Relaxed structures from a DFT study of a vacancy of Se in free-standing monolayer WSSe (Janus 2H)

They can include metastable forms and reference structures, such as a clean host or a free molecule. Learned potentials proposed many of the starting structures, and made any amorphous part.

A slab (S36Se35W36, charge +2), relaxed in r2SCAN+rVV10:
107
Lattice="19.4011 0 0 -9.7005 16.8018 0 0 0 19" pbc="T T F"
Se 6.425 1.862 7.792
Se 9.701 1.868 7.778
Se 12.977 1.862 7.791
Se 4.819 4.652 7.792
Se 8.077 4.658 7.769
Se 11.325 4.658 7.769
Se 14.582 4.652 7.792
Se -3.214 7.432 7.793
Se 0 7.414 7.821
Se 3.214 7.431 7.793
Se 6.452 7.459 7.768
Se 9.701 7.47 7.762
Se 12.949 7.459 7.769
Se -1.61 10.25 7.79
Se 1.61 10.25 7.789
Se -4.847 10.272 7.779
Se 4.847 10.272 7.778
Se 8.086 10.277 7.769
Se 11.316 10.277 7.769
Se -6.479 13.101 7.793
Se -3.247 13.075 7.791
Se 0 13.071 7.788
Se 3.247 13.075 7.79
Se 6.48 13.101 7.792
Se 9.701 13.108 7.793
Se -4.893 15.899 7.819
Se -1.626 15.871 7.79
Se 1.627 15.871 7.789
Se 4.894 15.899 7.818
Se 3.111 1.865 7.86
Se 16.292 1.866 7.859
Se -1.551 4.556 7.858
Se 1.551 4.555 7.858
Se -8.146 15.976 7.858
Se 8.147 15.976 7.858
W 6.464 0 9.496
W 9.701 0.012 9.481
W 12.938 0 9.495
W 4.821 2.808 9.505
W 8.065 2.793 9.473
W 11.337 2.793 9.473
W 14.581 2.808 9.504
W -3.209 5.568 9.505
W 3.209 5.567 9.504
W 6.467 5.591 9.472
W 9.701 5.608 9.461
W 12.934 5.591 9.472
W -4.844 8.402 9.474
W -1.622 8.381 9.497
W 1.623 8.381 9.496
W 4.844 8.402 9.473
W 8.073 8.395 9.461
W 11.329 8.396 9.461
W -3.224 11.193 9.482
W 0 11.206 9.486
W 3.225 11.193 9.481
W 6.48 11.204 9.473
W 9.701 11.222 9.471
W 12.921 11.204 9.474
W -8.087 14.024 9.504
W -4.86 14.022 9.497
W -1.628 13.998 9.487
W 1.629 13.998 9.486
W 4.861 14.022 9.496
W 8.088 14.024 9.503
W 3.192 0.016 9.553
W 16.209 0.016 9.552
W 0.001 0.133 9.608
W -1.518 2.739 9.616
W 1.519 2.738 9.616
W 0 5.562 9.552
S 6.459 1.873 11.014
S 9.701 1.878 10.997
S 12.943 1.873 11.014
S 4.854 4.672 11.015
S 8.088 4.667 10.991
S 11.313 4.667 10.991
S 14.548 4.672 11.015
S -3.241 7.454 11.013
S 0 7.467 11.035
S 3.241 7.454 11.012
S 6.466 7.464 10.992
S 9.701 7.471 10.983
S 12.935 7.464 10.992
S -4.855 10.268 10.997
S -1.615 10.262 11.011
S 1.616 10.262 11.01
S 4.856 10.267 10.996
S 8.09 10.263 10.99
S 11.311 10.263 10.991
S -6.473 13.066 11.012
S -3.24 13.063 11.009
S 0.001 13.072 11.009
S 3.241 13.063 11.008
S 6.473 13.066 11.012
S 9.701 13.069 11.014
S -4.85 15.874 11.035
S -1.612 15.87 11.01
S 1.613 15.87 11.009
S 4.851 15.874 11.034
S 3.221 1.889 11.081
S 16.181 1.889 11.08
S -1.626 4.639 11.084
S 1.626 4.639 11.083
S -8.116 15.871 11.076
S 8.117 15.872 11.075
S 0 1.871 11.238

A slab (S36Se35W36, charge +1, net moment 1 μB), relaxed in r2SCAN+rVV10:
107
Lattice="19.4011 0 0 -9.7005 16.8018 0 0 0 19" pbc="T T F"
Se 6.427 1.864 7.79
Se 9.701 1.868 7.777
Se 12.975 1.864 7.791
Se 4.82 4.652 7.79
Se 8.076 4.66 7.768
Se 11.326 4.66 7.768
Se 14.582 4.652 7.79
Se -3.214 7.434 7.792
Se 0 7.415 7.821
Se 3.214 7.434 7.792
Se 6.454 7.461 7.768
Se 9.701 7.47 7.761
Se 12.948 7.461 7.768
Se -4.847 10.271 7.779
Se -1.611 10.252 7.789
Se 1.612 10.252 7.789
Se 4.848 10.271 7.778
Se 8.085 10.278 7.769
Se 11.316 10.278 7.769
Se -6.48 13.101 7.792
Se -3.246 13.076 7.79
Se 0 13.07 7.788
Se 3.247 13.076 7.79
Se 6.481 13.101 7.792
Se 9.701 13.106 7.791
Se -4.894 15.898 7.819
Se -1.627 15.873 7.789
Se 1.628 15.873 7.789
Se 4.894 15.898 7.819
Se 3.111 1.867 7.859
Se 16.291 1.867 7.859
Se -1.552 4.558 7.857
Se 1.552 4.558 7.857
Se -8.145 15.976 7.857
Se 8.146 15.976 7.857
W 6.46 0.004 9.494
W 9.701 0.009 9.479
W 12.942 0.004 9.494
W 4.821 2.805 9.503
W 8.069 2.796 9.472
W 11.333 2.796 9.472
W 14.58 2.805 9.503
W -3.213 5.572 9.503
W 3.213 5.571 9.503
W 6.464 5.594 9.47
W 9.701 5.605 9.46
W 12.938 5.594 9.47
W -4.844 8.398 9.472
W -1.62 8.384 9.495
W 1.621 8.384 9.495
W 4.845 8.398 9.472
W 8.077 8.398 9.46
W 11.325 8.399 9.46
W -3.228 11.197 9.48
W 0 11.202 9.485
W 3.229 11.197 9.48
W 6.477 11.207 9.473
W 9.701 11.218 9.471
W 12.925 11.207 9.473
W -8.091 14.025 9.503
W -4.861 14.018 9.495
W -1.625 14.001 9.485
W 1.626 14.001 9.485
W 4.862 14.018 9.495
W 8.092 14.025 9.503
W 3.196 0.017 9.551
W 16.206 0.017 9.551
W 0 0.131 9.607
W -1.516 2.741 9.615
W 1.516 2.741 9.615
W 0 5.561 9.552
S 6.46 1.875 11.017
S 9.701 1.878 11
S 12.941 1.875 11.017
S 4.854 4.672 11.018
S 8.087 4.668 10.994
S 11.314 4.668 10.994
S 14.547 4.672 11.018
S -3.241 7.456 11.017
S 0 7.469 11.037
S 3.241 7.456 11.017
S 6.467 7.465 10.995
S 9.701 7.47 10.987
S 12.934 7.465 10.995
S -4.856 10.267 11
S -1.617 10.264 11.014
S 1.617 10.264 11.014
S 4.856 10.267 11
S 8.089 10.264 10.994
S 11.313 10.264 10.994
S -6.474 13.067 11.016
S -3.239 13.065 11.013
S 0 13.071 11.011
S 3.24 13.065 11.013
S 6.475 13.067 11.016
S 9.701 13.069 11.018
S -4.849 15.873 11.038
S -1.613 15.871 11.013
S 1.614 15.871 11.013
S 4.85 15.873 11.038
S 3.221 1.89 11.082
S 16.181 1.89 11.082
S -1.628 4.641 11.085
S 1.628 4.641 11.085
S -8.116 15.872 11.077
S 8.116 15.872 11.077
S 0 1.87 11.239

A slab (S36Se35W36), relaxed in r2SCAN+rVV10:
107
Lattice="19.4011 0 0 -9.7005 16.8018 0 0 0 19" pbc="T T F"
Se 6.429 1.864 7.792
Se 9.701 1.864 7.778
Se 12.973 1.864 7.793
Se 4.821 4.649 7.791
Se 14.581 4.649 7.792
Se 8.074 4.66 7.769
Se 11.327 4.66 7.769
Se -3.212 7.434 7.793
Se 0 7.415 7.821
Se 3.213 7.434 7.793
Se 6.457 7.461 7.769
Se 9.701 7.467 7.761
Se 12.945 7.461 7.769
Se -4.848 10.268 7.778
Se -1.614 10.253 7.79
Se 1.615 10.253 7.79
Se 4.848 10.268 7.779
Se 8.083 10.279 7.769
Se 11.318 10.279 7.769
Se -6.484 13.102 7.793
Se -3.244 13.076 7.79
Se 0 13.067 7.789
Se 3.245 13.076 7.791
Se 6.485 13.102 7.793
Se 9.701 13.102 7.792
Se -4.895 15.894 7.821
Se -1.63 15.873 7.79
Se 1.63 15.872 7.79
Se 4.896 15.894 7.821
Se 3.11 1.865 7.859
Se 16.292 1.865 7.859
Se -1.554 4.559 7.859
Se 1.555 4.56 7.859
Se -8.145 15.975 7.859
Se 8.145 15.975 7.859
W 6.454 0.005 9.495
W 9.701 0.001 9.48
W 12.947 0.005 9.495
W 4.82 2.799 9.503
W 8.074 2.798 9.472
W 11.327 2.798 9.472
W 14.581 2.799 9.503
W -3.218 5.574 9.503
W 3.219 5.573 9.503
W 6.46 5.595 9.471
W 9.701 5.598 9.46
W 12.942 5.595 9.471
W -4.844 8.392 9.472
W -1.615 8.386 9.495
W 1.616 8.386 9.495
W 4.845 8.392 9.472
W 8.083 8.401 9.46
W 11.319 8.401 9.46
W -6.47 11.209 9.472
W -3.235 11.199 9.48
W 0 11.196 9.485
W 3.236 11.199 9.48
W 6.471 11.209 9.473
W 9.701 11.209 9.471
W -8.099 14.027 9.503
W -4.861 14.009 9.495
W -1.62 14.003 9.485
W 1.621 14.003 9.485
W 4.862 14.009 9.495
W 8.099 14.027 9.503
W 3.199 0.019 9.552
W 16.203 0.019 9.552
W 0 0.12 9.613
W -1.512 2.739 9.613
W 1.512 2.739 9.613
W 0.001 5.56 9.552
S 6.462 1.875 11.017
S 9.701 1.873 11.001
S 12.939 1.875 11.017
S 4.855 4.669 11.019
S 8.085 4.669 10.995
S 11.317 4.669 10.995
S 14.547 4.669 11.019
S -3.239 7.458 11.017
S 0 7.467 11.038
S 3.239 7.458 11.017
S 6.47 7.466 10.995
S 9.701 7.467 10.988
S 12.931 7.466 10.995
S -4.856 10.263 11.001
S -1.62 10.265 11.013
S 1.62 10.265 11.013
S 4.857 10.263 11.001
S 8.086 10.265 10.995
S 11.316 10.265 10.995
S -6.477 13.067 11.017
S -3.236 13.065 11.013
S 0 13.067 11.012
S 3.237 13.065 11.013
S 6.478 13.067 11.017
S 9.701 13.062 11.019
S -4.85 15.868 11.038
S -1.616 15.871 11.013
S 1.617 15.871 11.013
S 4.851 15.868 11.039
S 3.218 1.89 11.081
S 16.184 1.89 11.082
S -1.629 4.64 11.082
S 1.63 4.64 11.082
S -8.113 15.869 11.081
S 8.113 15.869 11.082
S 0 1.866 11.239

A slab (S36Se35W36), relaxed in HSE06:
107
Lattice="19.3317 0 0 -9.6658 16.7417 0 0 0 19" pbc="T T F"
Se 6.406 1.858 7.802
Se 9.666 1.857 7.788
Se 12.925 1.858 7.802
Se 4.805 4.634 7.799
Se 8.045 4.644 7.778
Se 11.286 4.644 7.778
Se 14.527 4.634 7.8
Se -3.201 7.409 7.802
Se 0 7.39 7.831
Se 3.201 7.41 7.802
Se 6.434 7.436 7.779
Se 9.666 7.441 7.771
Se 12.898 7.436 7.779
Se -4.831 10.232 7.788
Se -1.608 10.217 7.801
Se 1.609 10.217 7.801
Se 4.831 10.232 7.789
Se 8.054 10.243 7.779
Se 11.278 10.242 7.779
Se -3.233 13.03 7.801
Se 0 13.021 7.799
Se 3.233 13.03 7.801
Se -6.46 13.055 7.802
Se 6.461 13.055 7.802
Se 9.666 13.054 7.8
Se -4.877 15.837 7.83
Se -1.624 15.816 7.8
Se 1.624 15.816 7.801
Se 4.877 15.837 7.831
Se 3.102 1.859 7.865
Se 16.23 1.859 7.866
Se -1.549 4.547 7.866
Se 1.55 4.547 7.866
Se -8.114 15.916 7.866
Se 8.113 15.916 7.866
W 6.431 0.005 9.5
W 9.666 0.002 9.486
W 12.9 0.005 9.501
W 4.803 2.791 9.506
W 8.046 2.789 9.477
W 11.286 2.789 9.478
W 14.528 2.79 9.507
W -3.207 5.554 9.507
W 3.208 5.554 9.507
W 6.437 5.576 9.475
W 9.666 5.579 9.465
W 12.895 5.576 9.475
W -4.828 8.363 9.478
W -1.609 8.357 9.501
W 1.61 8.357 9.501
W 4.828 8.363 9.478
W 8.054 8.371 9.465
W 11.278 8.371 9.465
W -6.448 11.169 9.478
W -3.224 11.16 9.486
W 0 11.157 9.491
W 3.224 11.16 9.486
W 6.448 11.17 9.478
W 9.666 11.169 9.475
W -8.07 13.977 9.507
W -4.844 13.959 9.501
W -1.614 13.953 9.491
W 1.615 13.953 9.491
W 4.844 13.96 9.501
W 8.071 13.977 9.507
W 3.188 0.019 9.555
W 16.144 0.02 9.556
W 0 0.116 9.614
W -1.51 2.732 9.615
W 1.51 2.732 9.614
W 0 5.541 9.556
S 6.439 1.87 11.018
S 9.666 1.867 11.003
S 12.893 1.87 11.018
S 4.838 4.653 11.019
S 8.056 4.653 10.996
S 11.276 4.653 10.996
S 14.494 4.653 11.02
S -3.228 7.432 11.018
S 0 7.441 11.04
S 3.228 7.431 11.018
S 6.447 7.44 10.996
S 9.666 7.441 10.989
S 12.885 7.44 10.996
S -4.839 10.227 11.003
S -1.614 10.229 11.016
S 1.615 10.229 11.016
S 4.84 10.227 11.003
S 8.057 10.229 10.996
S 11.275 10.229 10.996
S -6.455 13.021 11.018
S -3.225 13.019 11.016
S 0 13.021 11.014
S 3.225 13.019 11.016
S 6.455 13.021 11.018
S 9.666 13.016 11.019
S -4.833 15.811 11.04
S -1.611 15.815 11.016
S 1.611 15.815 11.016
S 4.833 15.811 11.041
S 3.206 1.886 11.081
S 16.126 1.885 11.082
S -1.626 4.624 11.081
S 1.625 4.623 11.081
S -8.085 15.813 11.081
S 8.086 15.813 11.081
S 0 1.86 11.229

A slab (S36Se35W36, charge -1, net moment 1 μB), relaxed in r2SCAN+rVV10:
107
Lattice="19.4011 0 0 -9.7005 16.8018 0 0 0 19" pbc="T T F"
Se 3.097 1.844 7.848
Se 6.424 1.858 7.788
Se 9.701 1.864 7.777
Se 12.979 1.869 7.796
Se 4.808 4.641 7.784
Se 8.07 4.657 7.767
Se 11.328 4.661 7.774
Se 14.581 4.652 7.806
Se -3.216 7.441 7.801
Se -0.005 7.424 7.822
Se 3.205 7.432 7.787
Se 6.452 7.459 7.766
Se 9.699 7.466 7.765
Se 12.944 7.462 7.777
Se -4.847 10.269 7.785
Se -1.614 10.256 7.794
Se 1.615 10.257 7.788
Se 4.849 10.269 7.776
Se 8.084 10.279 7.773
Se 11.319 10.278 7.777
Se -6.48 13.096 7.801
Se -3.241 13.075 7.794
Se 0.003 13.069 7.787
Se 3.249 13.08 7.787
Se 6.492 13.106 7.795
Se 9.703 13.102 7.804
Se -4.887 15.884 7.822
Se -1.626 15.871 7.789
Se 1.636 15.875 7.788
Se 4.906 15.901 7.821
Se 16.307 1.892 7.88
Se -1.563 4.586 7.857
Se 1.531 4.553 7.85
Se -8.122 15.956 7.853
Se 8.177 15.98 7.88
W 6.459 0 9.494
W 9.704 0.001 9.477
W 12.95 0.005 9.494
W 4.811 2.792 9.494
W 8.069 2.795 9.468
W 11.325 2.797 9.473
W 14.578 2.802 9.517
W -3.221 5.589 9.516
W 3.207 5.569 9.494
W 6.45 5.59 9.463
W 9.695 5.596 9.46
W 12.938 5.598 9.479
W -4.846 8.397 9.481
W -1.615 8.395 9.501
W 1.613 8.392 9.493
W 4.839 8.39 9.467
W 8.077 8.398 9.459
W 11.316 8.4 9.466
W -6.468 11.206 9.48
W -3.232 11.201 9.485
W 0.003 11.2 9.484
W 3.236 11.202 9.476
W 6.469 11.21 9.472
W 9.701 11.206 9.477
W -8.087 14.019 9.514
W -4.853 14.004 9.501
W -1.615 14.003 9.485
W 1.624 14.005 9.481
W 4.863 14.012 9.493
W 8.101 14.025 9.514
W 16.206 0.023 9.554
W 0.066 0.079 9.64
W 1.47 2.707 9.581
W -1.526 2.816 9.646
W -0.012 5.579 9.555
W -6.488 16.8 9.555
S 6.454 1.874 11.011
S 9.696 1.872 10.998
S 12.934 1.872 11.02
S 4.842 4.662 11.007
S 8.075 4.665 10.989
S 11.31 4.668 10.996
S 14.542 4.673 11.029
S -3.241 7.473 11.027
S 0.003 7.48 11.044
S 3.234 7.451 11.01
S 6.461 7.46 10.989
S 9.694 7.464 10.988
S 12.928 7.468 11.002
S -4.853 10.266 11.008
S -1.615 10.273 11.018
S 1.624 10.27 11.011
S 4.854 10.261 10.996
S 8.081 10.261 10.995
S 11.315 10.262 11.001
S -6.466 13.059 11.026
S -3.227 13.065 11.018
S 0.006 13.07 11.011
S 3.239 13.067 11.01
S 6.474 13.065 11.019
S 9.701 13.058 11.027
S -4.836 15.862 11.046
S -1.61 15.871 11.012
S 1.619 15.872 11.011
S 4.854 15.869 11.036
S 3.201 1.887 11.063
S 16.17 1.881 11.091
S 1.619 4.625 11.061
S -1.634 4.689 11.11
S -8.075 15.843 11.108
S 8.103 15.866 11.086
S -0.018 1.858 11.235

A slab (S36Se35W36, charge -1, net moment 1 μB), relaxed in HSE06:
107
Lattice="19.3317 0 0 -9.6658 16.7417 0 0 0 19" pbc="T T F"
Se 6.402 1.852 7.798
Se 9.667 1.858 7.786
Se 12.931 1.863 7.806
Se 4.792 4.626 7.792
Se 8.042 4.641 7.775
Se 11.287 4.645 7.782
Se 14.528 4.637 7.815
Se -3.205 7.415 7.81
Se -0.004 7.398 7.831
Se 3.194 7.406 7.796
Se 6.43 7.433 7.774
Se 9.665 7.44 7.772
Se 12.898 7.436 7.785
Se -4.829 10.233 7.794
Se -1.608 10.22 7.802
Se 1.609 10.22 7.797
Se 4.832 10.233 7.784
Se 8.056 10.243 7.78
Se 11.279 10.242 7.784
Se -6.456 13.049 7.809
Se -3.229 13.028 7.803
Se 0.003 13.023 7.796
Se 3.238 13.034 7.796
Se 6.469 13.06 7.803
Se 9.669 13.055 7.81
Se -4.868 15.827 7.832
Se -1.62 15.815 7.799
Se 1.63 15.819 7.797
Se 4.888 15.844 7.829
Se 3.091 1.836 7.856
Se 16.243 1.886 7.889
Se 1.527 4.539 7.86
Se -1.559 4.572 7.866
Se -8.089 15.899 7.859
Se 8.148 15.922 7.887
W 6.436 0.001 9.499
W 9.669 0.001 9.482
W 12.903 0.006 9.498
W 4.795 2.784 9.498
W 8.041 2.786 9.472
W 11.284 2.789 9.478
W 14.524 2.794 9.521
W 3.198 5.549 9.498
W -3.21 5.571 9.521
W 6.428 5.571 9.467
W 9.66 5.577 9.464
W 12.891 5.58 9.483
W -4.83 8.369 9.484
W -1.609 8.366 9.505
W 1.608 8.362 9.497
W 4.823 8.36 9.47
W 8.049 8.369 9.463
W 11.276 8.371 9.469
W -6.444 11.166 9.483
W -3.22 11.162 9.489
W 0.003 11.161 9.489
W 3.225 11.162 9.48
W 6.447 11.17 9.475
W 9.667 11.166 9.48
W -8.058 13.968 9.517
W -4.835 13.954 9.505
W -1.609 13.953 9.49
W 1.618 13.955 9.486
W 4.846 13.962 9.497
W 8.073 13.974 9.517
W 3.203 -0.001 9.559
W 16.146 0.022 9.557
W 0.069 0.077 9.641
W 1.474 2.698 9.586
W -0.011 5.56 9.558
W -1.531 2.809 9.652
S 6.432 1.869 11.012
S 9.661 1.866 10.999
S 12.886 1.866 11.021
S 4.826 4.647 11.007
S 8.046 4.65 10.99
S 11.269 4.652 10.997
S 14.489 4.658 11.029
S -3.23 7.448 11.027
S 3.223 7.425 11.01
S 6.439 7.434 10.989
S 9.659 7.438 10.988
S 12.881 7.443 11.002
S 0.004 7.455 11.044
S -4.836 10.23 11.009
S -1.609 10.237 11.019
S 1.619 10.233 11.012
S 4.837 10.224 10.996
S 8.053 10.225 10.994
S 11.274 10.226 11.001
S -6.443 13.013 11.025
S -3.215 13.019 11.019
S 0.007 13.024 11.012
S 3.228 13.021 11.01
S 6.451 13.019 11.018
S 9.667 13.011 11.025
S -4.817 15.805 11.047
S -1.604 15.815 11.014
S 1.614 15.815 11.012
S 4.837 15.812 11.037
S 3.192 1.882 11.064
S 16.107 1.872 11.093
S 1.614 4.609 11.061
S -1.629 4.678 11.112
S -8.045 15.785 11.107
S 8.075 15.81 11.084
S -0.018 1.853 11.228

A slab (S36Se35W36, charge -2), relaxed in r2SCAN+rVV10:
107
Lattice="19.4011 0 0 -9.7005 16.8018 0 0 0 19" pbc="T T F"
Se 6.409 1.857 7.783
Se 9.701 1.861 7.769
Se 12.993 1.858 7.785
Se -1.528 4.621 7.814
Se 1.524 4.617 7.815
Se 4.799 4.637 7.785
Se 14.6 4.639 7.788
Se 8.067 4.654 7.76
Se 11.334 4.654 7.761
Se -3.208 7.449 7.79
Se 3.206 7.448 7.789
Se -0.001 7.459 7.815
Se 6.449 7.458 7.765
Se 9.7 7.462 7.759
Se 12.951 7.459 7.766
Se -4.848 10.274 7.783
Se -1.616 10.272 7.793
Se 1.616 10.272 7.793
Se 4.848 10.273 7.782
Se 8.083 10.275 7.778
Se 11.318 10.275 7.778
Se -6.489 13.1 7.806
Se -3.25 13.084 7.795
Se 0.001 13.078 7.79
Se 3.251 13.085 7.794
Se 6.49 13.101 7.806
Se 9.701 13.092 7.822
Se -4.912 15.892 7.827
Se -1.635 15.875 7.786
Se 1.636 15.875 7.786
Se 4.914 15.894 7.827
Se 3.046 1.871 7.879
Se 16.356 1.877 7.884
Se -8.168 15.953 7.888
Se 8.173 15.955 7.891
W 9.7 5.589 9.449
W 6.449 0.001 9.492
W 9.701 0.002 9.472
W 12.953 0.002 9.492
W 4.804 2.791 9.499
W 8.066 2.79 9.459
W 11.335 2.79 9.46
W 14.596 2.793 9.502
W -3.206 5.59 9.495
W -0.003 5.627 9.548
W 3.204 5.587 9.492
W 6.448 5.589 9.459
W 12.952 5.59 9.461
W -4.841 8.395 9.471
W -1.613 8.41 9.498
W 1.613 8.409 9.497
W 4.839 8.394 9.469
W 8.078 8.391 9.458
W 11.322 8.391 9.458
W -6.467 11.203 9.481
W -3.235 11.209 9.484
W 0 11.212 9.488
W 3.236 11.209 9.483
W 6.468 11.203 9.48
W 9.701 11.193 9.485
W -4.859 14.009 9.505
W -1.62 14.009 9.485
W 1.622 14.009 9.485
W 4.86 14.01 9.504
W 8.093 14.004 9.536
W 11.31 14.003 9.536
W -1.402 2.847 9.586
W 1.394 2.831 9.576
W -6.514 16.786 9.566
W 6.516 16.788 9.566
W 0.007 0.021 9.701
S 3.172 1.901 11.043
S 6.449 1.874 11.008
S 9.7 1.874 10.987
S 12.951 1.874 11.01
S 16.226 1.901 11.047
S 4.838 4.663 11.002
S 8.078 4.661 10.979
S 11.321 4.661 10.98
S 14.561 4.664 11.005
S -3.236 7.467 11.015
S 3.235 7.463 11.013
S 6.463 7.455 10.987
S 9.7 7.452 10.98
S 12.937 7.456 10.989
S 8.08 10.247 11
S 11.321 10.247 11.001
S -4.851 10.261 11.004
S -1.62 10.284 11.019
S 1.621 10.284 11.018
S 4.851 10.26 11.003
S -6.462 13.049 11.035
S 6.463 13.05 11.034
S 9.701 13.035 11.046
S -3.231 13.072 11.02
S 0.001 13.08 11.013
S 3.232 13.072 11.019
S -4.846 15.868 11.05
S -1.615 15.878 11.009
S 1.616 15.879 11.009
S 4.848 15.869 11.049
S -1.625 4.684 11.084
S 1.622 4.675 11.075
S 0.001 7.509 11.055
S -8.07 15.822 11.128
S 8.074 15.825 11.126
S -0.003 1.843 11.241

A slab (S36Se35W36, charge -2), relaxed in r2SCAN+rVV10:
107
Lattice="19.4011 0 0 -9.7005 16.8018 0 0 0 19" pbc="T T F"
Se 3.162 1.843 7.83
Se 6.443 1.86 7.797
Se 9.702 1.861 7.783
Se 12.961 1.863 7.801
Se 16.247 1.859 7.847
Se 4.821 4.646 7.802
Se 14.575 4.648 7.81
Se 8.075 4.661 7.771
Se 11.325 4.662 7.774
Se -3.211 7.42 7.795
Se -0.002 7.383 7.824
Se 3.207 7.419 7.79
Se 6.455 7.463 7.767
Se 9.7 7.474 7.758
Se 12.944 7.464 7.77
Se -1.612 10.238 7.786
Se 1.612 10.239 7.784
Se -4.846 10.267 7.774
Se 4.846 10.268 7.771
Se 8.082 10.294 7.758
Se 11.319 10.294 7.759
Se -6.475 13.116 7.781
Se -3.235 13.069 7.786
Se 0.002 13.058 7.787
Se 3.238 13.072 7.785
Se 6.479 13.12 7.78
Se 9.7 13.141 7.777
Se -4.868 15.888 7.818
Se -1.622 15.867 7.793
Se 1.627 15.869 7.793
Se 4.878 15.895 7.821
Se -8.112 16.016 7.83
Se 8.135 16.027 7.844
Se -1.58 4.504 7.9
Se 1.569 4.495 7.898
W 8.081 8.414 9.45
W 0.031 0.25 9.536
W 4.846 2.79 9.512
W 8.082 2.798 9.476
W 11.319 2.798 9.478
W 14.552 2.794 9.521
W 3.224 5.571 9.516
W 6.465 5.598 9.471
W 9.699 5.605 9.459
W 12.932 5.601 9.477
W 16.171 5.576 9.524
W -4.843 8.395 9.47
W -1.613 8.377 9.494
W 1.612 8.376 9.491
W 4.84 8.393 9.465
W 11.317 8.415 9.452
W -6.468 11.222 9.46
W -3.23 11.193 9.474
W 0.001 11.186 9.48
W 3.231 11.194 9.472
W 6.467 11.224 9.458
W 9.7 11.234 9.452
W -4.846 14.006 9.492
W -1.614 13.994 9.484
W 1.617 13.995 9.484
W 4.85 14.009 9.491
W -8.087 14.052 9.486
W 8.09 14.054 9.488
W -3.229 16.797 9.5
W 0.002 16.797 9.484
W 3.233 16.799 9.502
W 3.259 0.025 9.553
W 16.149 0.037 9.558
W 1.621 2.639 9.644
W -0.008 5.541 9.559
W 17.773 2.678 9.668
S 6.485 1.868 11.024
S 9.7 1.869 11.006
S 12.913 1.868 11.029
S 4.864 4.671 11.023
S 8.088 4.674 10.996
S 11.308 4.675 10.998
S 14.53 4.675 11.032
S -3.242 7.466 11.022
S 0.001 7.451 11.037
S 3.239 7.459 11.017
S 6.472 7.477 10.986
S 9.698 7.482 10.978
S 12.925 7.48 10.991
S -4.859 10.27 10.992
S -1.617 10.257 11.01
S 1.62 10.256 11.007
S 4.859 10.268 10.989
S 8.088 10.286 10.977
S 11.311 10.286 10.979
S -6.479 13.082 11.005
S -3.229 13.054 11.011
S 0.002 13.054 11.01
S 3.232 13.055 11.009
S 6.481 13.083 11.005
S 9.701 13.096 10.992
S -8.119 15.901 11.038
S -1.606 15.858 11.019
S 1.61 15.858 11.019
S 8.131 15.909 11.033
S 3.294 1.864 11.12
S 16.103 1.866 11.129
S -1.64 4.648 11.09
S 1.634 4.628 11.074
S -4.823 15.85 11.052
S 4.83 15.853 11.052
S -0.002 1.904 11.242

A slab (S36Se35W36, charge -2, net moment 2 μB), relaxed in r2SCAN+rVV10:
107
Lattice="19.4011 0 0 -9.7005 16.8018 0 0 0 19" pbc="T T F"
Se 6.427 1.862 7.803
Se 9.701 1.864 7.786
Se 12.975 1.862 7.803
Se 4.814 4.645 7.811
Se 14.588 4.645 7.811
Se 8.072 4.66 7.781
Se 11.33 4.659 7.781
Se -3.209 7.433 7.804
Se 0 7.416 7.832
Se 3.21 7.433 7.803
Se 6.455 7.46 7.781
Se 9.701 7.467 7.774
Se 12.947 7.46 7.781
Se -4.848 10.268 7.787
Se -1.614 10.254 7.794
Se 1.615 10.254 7.794
Se 4.849 10.268 7.787
Se 8.084 10.282 7.781
Se 11.318 10.281 7.781
Se -6.484 13.105 7.804
Se -3.243 13.076 7.794
Se 0 13.067 7.792
Se 3.244 13.075 7.794
Se 6.484 13.105 7.804
Se 9.701 13.11 7.811
Se -4.893 15.893 7.832
Se -1.629 15.872 7.794
Se 1.629 15.872 7.794
Se 4.894 15.892 7.832
Se 3.11 1.868 7.869
Se 16.292 1.868 7.869
Se -1.556 4.558 7.869
Se 1.557 4.558 7.869
Se -8.147 15.974 7.87
Se 8.148 15.974 7.869
W 4.824 2.792 9.52
W 8.076 2.796 9.481
W 11.326 2.795 9.48
W 14.577 2.792 9.519
W -3.213 5.58 9.52
W 3.214 5.581 9.52
W 6.458 5.595 9.482
W 9.701 5.597 9.47
W 12.944 5.594 9.482
W -4.842 8.395 9.481
W -1.612 8.396 9.503
W 1.613 8.396 9.503
W 4.843 8.395 9.481
W 8.082 8.402 9.47
W 11.32 8.402 9.47
W -6.467 11.21 9.481
W -3.232 11.201 9.485
W 0 11.198 9.488
W 3.232 11.201 9.484
W 6.468 11.21 9.481
W 9.701 11.211 9.483
W -8.09 14.028 9.52
W -4.851 14.006 9.503
W -1.618 14.002 9.488
W 1.619 14.002 9.488
W 4.852 14.006 9.503
W 8.091 14.028 9.52
W -3.238 16.799 9.503
W 0 16.799 9.484
W 3.239 16.799 9.503
W 3.212 0.012 9.564
W 16.189 0.012 9.564
W 0 0.072 9.642
W -1.553 2.763 9.642
W 1.554 2.763 9.642
W 0.001 5.574 9.564
S 6.469 1.868 11.026
S 9.701 1.869 11.007
S 12.932 1.868 11.026
S 4.853 4.668 11.029
S 8.085 4.667 11.003
S 11.317 4.667 11.003
S 14.549 4.668 11.029
S -3.236 7.467 11.027
S 0 7.479 11.048
S 3.237 7.467 11.027
S 6.468 7.467 11.003
S 9.701 7.467 10.995
S 12.934 7.467 11.003
S -4.852 10.266 11.007
S -1.618 10.272 11.02
S 1.619 10.272 11.02
S 4.853 10.266 11.007
S 8.084 10.266 11.003
S 11.318 10.266 11.003
S -6.468 13.065 11.027
S -3.229 13.063 11.02
S 0 13.067 11.015
S 3.23 13.063 11.02
S 6.468 13.065 11.027
S 9.701 13.065 11.03
S -4.839 15.861 11.048
S -1.611 15.866 11.02
S 1.611 15.866 11.019
S 4.839 15.861 11.048
S 3.245 1.87 11.102
S 16.156 1.869 11.102
S -1.625 4.674 11.102
S 1.626 4.674 11.102
S -8.08 15.857 11.102
S 8.081 15.857 11.102
S 0 1.866 11.226
